Relaxed structures from a DFT study of these cases:
- an inhibitor layer of aniline (bound by aniline + NH2* → C6H6N* + NH3) on aminated monoclinic HfO2(001), with 3.8 bridging NH2 and 3.8 bridging OH per nm²
- a full inhibitor layer of aniline (bound by aniline + NH2* → C6H6N* + NH3) on aminated monoclinic HfO2(001), with 3.8 bridging NH2 and 3.8 bridging OH per nm²

They can include metastable forms and reference structures, such as a clean host or a free molecule. Learned potentials proposed many of the starting structures, and made any amorphous part.

A slab (C18H36Hf32N8O64), relaxed in r2SCAN+rVV10 with the first 40 atoms held:
158
Lattice="10.179 0 0 0 10.3684 0 0 0 32.5" pbc="T T F"
H 9.373 1.047 6
H 4.284 1.05 6.001
H 4.287 6.232 6
H 9.374 6.232 6.001
H 3.098 2.048 6.49
H 8.188 2.046 6.488
H 3.101 7.231 6.486
H 8.187 7.23 6.488
N 3.767 1.36 6.815
N 8.857 1.359 6.814
N 3.769 6.543 6.813
N 8.856 6.543 6.815
O 4.429 3.962 7.258
O 9.518 3.962 7.258
O 4.428 9.146 7.258
O 9.518 9.146 7.258
H 0.518 0.019 7.366
H 5.608 0.019 7.366
H 0.519 5.203 7.366
H 5.607 5.203 7.37
O 1.145 0.739 7.639
O 6.234 0.739 7.64
O 1.146 5.925 7.638
O 6.234 5.923 7.642
Hf 2.993 4.974 8.156
Hf 8.082 4.974 8.157
Hf 2.992 10.159 8.157
Hf 8.082 10.158 8.157
Hf 5.071 2.413 8.383
Hf 10.161 2.412 8.382
Hf 5.071 7.597 8.383
Hf 10.16 7.596 8.383
O 1.775 3.385 8.637
O 6.864 3.384 8.637
O 1.775 8.568 8.637
O 6.864 8.569 8.637
O 3.574 1.24 9.471
O 8.664 1.239 9.47
O 3.574 6.424 9.47
O 8.663 6.423 9.471
O 4.039 3.898 9.774
O 9.129 3.898 9.775
O 4.039 9.082 9.774
O 9.128 9.081 9.775
O 0.782 1.692 10.33
O 5.871 1.692 10.33
O 0.781 6.876 10.33
O 5.87 6.878 10.33
Hf 2.464 2.777 10.657
Hf 7.553 2.777 10.656
Hf 2.464 7.96 10.656
Hf 7.554 7.96 10.657
Hf 4.699 0.222 11.11
Hf 9.788 0.222 11.11
Hf 4.699 5.406 11.11
Hf 9.788 5.407 11.111
O 1.324 4.305 11.367
O 6.414 4.304 11.365
O 1.321 9.485 11.368
O 6.414 9.488 11.366
O 3.129 1.334 12.045
O 8.218 1.334 12.045
O 3.128 6.518 12.048
O 8.219 6.518 12.045
O 3.626 3.84 12.332
O 8.715 3.84 12.332
O 3.624 9.023 12.329
O 8.716 9.024 12.335
O 0.336 0.862 13.018
O 5.426 0.861 13.019
O 0.337 6.048 13.023
O 5.428 6.046 13.017
Hf 2.057 4.947 13.272
Hf 7.148 4.949 13.269
Hf 2.057 10.132 13.27
Hf 7.146 10.132 13.27
Hf 4.286 2.401 13.717
Hf 9.375 2.401 13.715
Hf 4.284 7.583 13.715
Hf 9.381 7.591 13.723
O 0.906 3.446 14.013
O 5.995 3.449 14.018
O 0.901 8.644 14.034
O 5.989 8.637 14.02
O 2.715 1.274 14.605
O 7.801 1.275 14.605
O 2.708 6.46 14.613
O 7.808 6.461 14.604
O 3.195 3.941 14.909
O 8.283 3.941 14.911
O 3.195 9.123 14.903
O 8.277 9.125 14.914
O 4.958 7.005 15.743
O 4.957 1.826 15.761
O 10.041 1.831 15.756
O 10.049 7.02 15.775
Hf 1.679 2.754 15.974
Hf 6.765 2.762 15.977
Hf 6.757 7.945 15.976
Hf 1.689 7.953 15.997
Hf 3.753 0.209 16.233
Hf 8.835 0.228 16.233
Hf 3.752 5.413 16.231
Hf 8.843 5.412 16.229
O 0.557 4.462 16.635
O 5.641 4.457 16.647
O 5.627 9.629 16.668
O 0.536 9.654 16.669
H 1.155 0.004 16.978
H 1.18 5.162 16.964
H 6.265 5.16 16.97
H 6.249 10.329 16.996
O 2.3 1.219 17.117
O 7.398 1.232 17.125
O 2.33 6.418 17.142
O 7.398 6.412 17.115
H 3.861 3.106 17.381
H 8.943 3.113 17.427
H 8.927 8.287 17.4
N 3.089 3.753 17.539
N 8.179 3.776 17.558
N 2.985 9.018 17.569
N 8.168 8.95 17.551
H 3.651 8.336 17.914
H 2.466 9.342 18.378
C 2.822 3.665 18.927
C 7.87 3.704 18.941
C 7.88 8.868 18.936
H 6.558 0.197 19.033
H 1.251 5.14 18.992
H 6.463 5.338 18.988
H 4.371 2.206 19.246
H 9.187 7.183 19.224
H 9.257 2.094 19.283
C 1.827 4.421 19.556
C 6.937 4.549 19.553
C 6.994 9.741 19.577
C 8.514 2.746 19.735
C 3.571 2.777 19.711
C 8.497 7.871 19.704
C 1.581 4.268 20.914
C 6.647 4.413 20.904
C 6.724 9.594 20.932
C 3.326 2.636 21.067
C 8.226 2.62 21.084
C 8.225 7.732 21.056
H 0.793 4.854 21.374
H 5.916 5.077 21.351
H 6.045 10.293 21.408
H 3.931 1.949 21.647
H 8.705 6.939 21.616
H 8.74 1.866 21.668
C 2.32 3.375 21.679
C 7.279 3.448 21.678
C 7.326 8.59 21.68
H 2.122 3.262 22.737
H 7.044 3.348 22.731
H 7.107 8.483 22.735
